Relaxed structures from a DFT study of the reaction GeH3CH3(g) → GeH2CH3* + H* (dissociative adsorption) at two bonded surface atoms (bare Ge and bare Ge) on otherwise H-covered Ge(110)

They can include metastable forms and reference structures, such as a clean host or a free molecule. Learned potentials proposed many of the starting structures, and made any amorphous part.

A slab (CGe61H28), relaxed in r2SCAN+rVV10 with the first 24 atoms held:
90
Lattice="12.0007 0 0 0 11.3144 0 0 0 27.5" pbc="T T F"
H 0 0.889 6
H 4 0.889 6
H 8.001 0.889 6
H 2 3.354 6
H 6 3.354 6
H 10.001 3.354 6
H 0 6.546 6
H 4 6.546 6
H 8.001 6.546 6
H 2 9.011 6
H 6 9.011 6
H 10.001 9.011 6
Ge 0 0 7.257
Ge 4 0 7.257
Ge 8.001 0 7.257
Ge 2 4.243 7.257
Ge 6 4.243 7.257
Ge 10.001 4.243 7.257
Ge 0 5.657 7.257
Ge 4 5.657 7.257
Ge 8.001 5.657 7.257
Ge 2 9.9 7.257
Ge 6 9.9 7.257
Ge 10.001 9.9 7.257
Ge 4.005 1.413 9.236
Ge 7.994 1.412 9.24
Ge 11.998 1.414 9.236
Ge 1.999 2.819 9.227
Ge 5.999 2.831 9.237
Ge 9.997 2.826 9.237
Ge 0.001 7.076 9.233
Ge 4.001 7.071 9.245
Ge 8.001 7.073 9.236
Ge 2.004 8.485 9.237
Ge 6 8.483 9.235
Ge 10 8.487 9.237
Ge 0.008 -0.001 11.228
Ge 5.995 4.244 11.228
Ge 9.997 4.248 11.223
Ge 2.008 4.256 11.203
Ge -0.001 5.662 11.225
Ge 7.994 5.66 11.228
Ge 2.007 9.895 11.233
Ge 5.995 9.877 11.24
Ge 9.998 9.907 11.226
Ge 4.007 11.307 11.223
Ge 7.99 11.313 11.237
Ge 4.003 5.672 11.255
Ge 4.032 1.415 13.209
Ge 7.988 1.426 13.225
Ge 11.995 1.424 13.218
Ge 2.02 2.808 13.19
Ge 9.997 2.829 13.211
Ge 6.003 2.865 13.24
Ge -0.001 7.101 13.203
Ge 7.993 7.059 13.231
Ge 5.969 8.446 13.233
Ge 2.021 8.483 13.229
Ge 9.98 8.486 13.211
Ge 3.97 6.992 13.327
Ge 2.189 4.531 14.917
Ge 5.916 4.323 15.198
Ge 10.012 4.254 15.182
Ge 0.02 5.634 15.162
Ge 7.991 5.617 15.196
Ge 1.997 9.928 15.199
Ge 5.998 9.901 15.189
Ge 9.989 9.914 15.18
Ge 4.008 11.301 15.183
Ge 7.99 11.298 15.187
Ge 11.987 11.3 15.181
Ge 4.068 5.949 15.632
H 2.019 3.178 16.322
H 4.034 0.896 16.432
H 11.945 0.887 16.433
H 6.04 3.362 16.408
H 10.049 3.359 16.438
H 0.073 6.523 16.421
H 8.033 6.535 16.436
H 10.003 9.022 16.438
H 7.99 0.865 16.452
H 1.995 9.044 16.461
H 5.995 9.031 16.461
Ge 1.925 2.942 17.889
H 1.876 1.429 18.046
H 4.382 3.275 18.33
H 0.608 3.591 18.297
H 3.513 4.815 18.481
C 3.478 3.75 18.707
H 3.423 3.614 19.787

A slab (CGe61H28), relaxed in r2SCAN+rVV10 with the first 24 atoms held:
90
Lattice="12.0007 0 0 0 11.3144 0 0 0 27.5" pbc="T T F"
H 0 0.889 6
H 4 0.889 6
H 8.001 0.889 6
H 2 3.354 6
H 6 3.354 6
H 10.001 3.354 6
H 0 6.546 6
H 4 6.546 6
H 8.001 6.546 6
H 2 9.011 6
H 6 9.011 6
H 10.001 9.011 6
Ge 0 0 7.257
Ge 4 0 7.257
Ge 8.001 0 7.257
Ge 2 4.243 7.257
Ge 6 4.243 7.257
Ge 10.001 4.243 7.257
Ge 0 5.657 7.257
Ge 4 5.657 7.257
Ge 8.001 5.657 7.257
Ge 2 9.9 7.257
Ge 6 9.9 7.257
Ge 10.001 9.9 7.257
Ge 4.005 1.414 9.234
Ge 7.994 1.413 9.24
Ge 11.998 1.414 9.235
Ge 2 2.819 9.228
Ge 6 2.833 9.238
Ge 9.998 2.826 9.237
Ge 0.001 7.076 9.233
Ge 4.002 7.07 9.245
Ge 8.001 7.073 9.236
Ge 2.004 8.484 9.237
Ge 6.001 8.482 9.235
Ge 10 8.487 9.237
Ge 7.989 -0.001 11.237
Ge 5.996 4.245 11.23
Ge 9.997 4.249 11.223
Ge 2.009 4.257 11.206
Ge 0 5.663 11.225
Ge 7.995 5.661 11.228
Ge 2.008 9.895 11.232
Ge 5.996 9.876 11.24
Ge 9.997 9.907 11.227
Ge 0.007 11.312 11.224
Ge 4.008 11.307 11.218
Ge 4.004 5.675 11.257
Ge 4.034 1.416 13.199
Ge 7.987 1.428 13.224
Ge 11.994 1.425 13.211
Ge 2.021 2.805 13.192
Ge 9.997 2.831 13.211
Ge 6.003 2.869 13.244
Ge 0 7.102 13.203
Ge 7.993 7.058 13.233
Ge 5.97 8.444 13.232
Ge 2.023 8.483 13.229
Ge 9.981 8.486 13.213
Ge 3.97 6.99 13.333
Ge 2.19 4.529 14.921
Ge 5.911 4.322 15.207
Ge 10.011 4.254 15.183
Ge 0.02 5.633 15.161
Ge 7.988 5.614 15.199
Ge 2 9.933 15.197
Ge 6.002 9.9 15.186
Ge 9.992 9.917 15.181
Ge 4.014 11.302 15.169
Ge 7.992 11.3 15.187
Ge 11.99 11.304 15.173
Ge 4.064 5.949 15.642
H 4.046 0.911 16.407
H 11.952 0.906 16.416
H 2.029 3.139 16.369
H 6.028 3.364 16.42
H 10.052 3.358 16.438
H 0.075 6.525 16.418
H 8.035 6.535 16.437
H 10.01 9.03 16.442
H 7.989 0.866 16.453
H 5.992 9.036 16.461
H 1.998 9.057 16.465
Ge 1.93 3.217 17.949
H 0.6 3.911 18.219
H 1.184 0.833 18.362
H 2.956 0.953 18.414
H 3.101 4.1 18.359
C 2.024 1.434 18.705
H 1.987 1.518 19.792

A slab (CGe61H28), relaxed in r2SCAN+rVV10 with the first 24 atoms held:
90
Lattice="12.0007 0 0 0 11.3144 0 0 0 27.5" pbc="T T F"
H 0 0.889 6
H 4 0.889 6
H 8.001 0.889 6
H 2 3.354 6
H 6 3.354 6
H 10.001 3.354 6
H 0 6.546 6
H 4 6.546 6
H 8.001 6.546 6
H 2 9.011 6
H 6 9.011 6
H 10.001 9.011 6
Ge 0 0 7.257
Ge 4 0 7.257
Ge 8.001 0 7.257
Ge 2 4.243 7.257
Ge 6 4.243 7.257
Ge 10.001 4.243 7.257
Ge 0 5.657 7.257
Ge 4 5.657 7.257
Ge 8.001 5.657 7.257
Ge 2 9.9 7.257
Ge 6 9.9 7.257
Ge 10.001 9.9 7.257
Ge 4.006 1.414 9.236
Ge 7.991 1.411 9.241
Ge 11.997 1.414 9.236
Ge 1.999 2.816 9.227
Ge 5.999 2.833 9.238
Ge 9.996 2.825 9.238
Ge 0.001 7.079 9.229
Ge 4.002 7.074 9.241
Ge 8.003 7.074 9.238
Ge 2.003 8.487 9.237
Ge 6.002 8.485 9.238
Ge 10.001 8.491 9.239
Ge 0.012 0.011 11.237
Ge 4.01 0.002 11.229
Ge 7.989 0.003 11.243
Ge 5.997 4.244 11.23
Ge 9.998 4.248 11.223
Ge 2.006 4.255 11.203
Ge -0.001 5.664 11.219
Ge 4.002 5.667 11.246
Ge 7.995 5.662 11.229
Ge 2.01 9.905 11.226
Ge 5.991 9.875 11.247
Ge 10.001 9.917 11.225
Ge 0.004 1.433 13.235
Ge 4.037 1.419 13.22
Ge 7.994 1.43 13.231
Ge 2.033 2.827 13.223
Ge 10.006 2.835 13.216
Ge 6.009 2.869 13.246
Ge 7.993 7.058 13.234
Ge 11.987 7.117 13.183
Ge 5.968 8.442 13.248
Ge 2.007 8.495 13.219
Ge 9.968 8.499 13.208
Ge 3.942 6.993 13.309
Ge 2.24 4.64 14.84
Ge 0.053 5.66 15.149
Ge 5.942 4.325 15.204
Ge 10.044 4.27 15.179
Ge 8.015 5.622 15.202
Ge 1.996 9.923 15.194
Ge 5.994 9.903 15.2
Ge 9.99 9.915 15.183
Ge 4.003 11.301 15.192
Ge 7.992 11.298 15.191
Ge 11.99 11.296 15.191
Ge 4.105 5.963 15.657
H 4.01 0.895 16.438
H 11.963 0.869 16.448
H 6.051 3.373 16.418
H 10.086 3.381 16.437
H 8.05 6.545 16.438
H 0.099 6.569 16.392
H 1.996 9.026 16.446
H 10 9.017 16.434
H 7.991 0.865 16.455
H 6 9.035 16.472
H 1.976 2.732 16.812
C 1.663 2.75 17.86
H 0.584 2.894 17.895
H 1.903 1.776 18.286
H 4.064 4.159 18.535
H 1.997 5.526 18.485
Ge 2.571 4.162 18.851
H 2.38 3.933 20.348
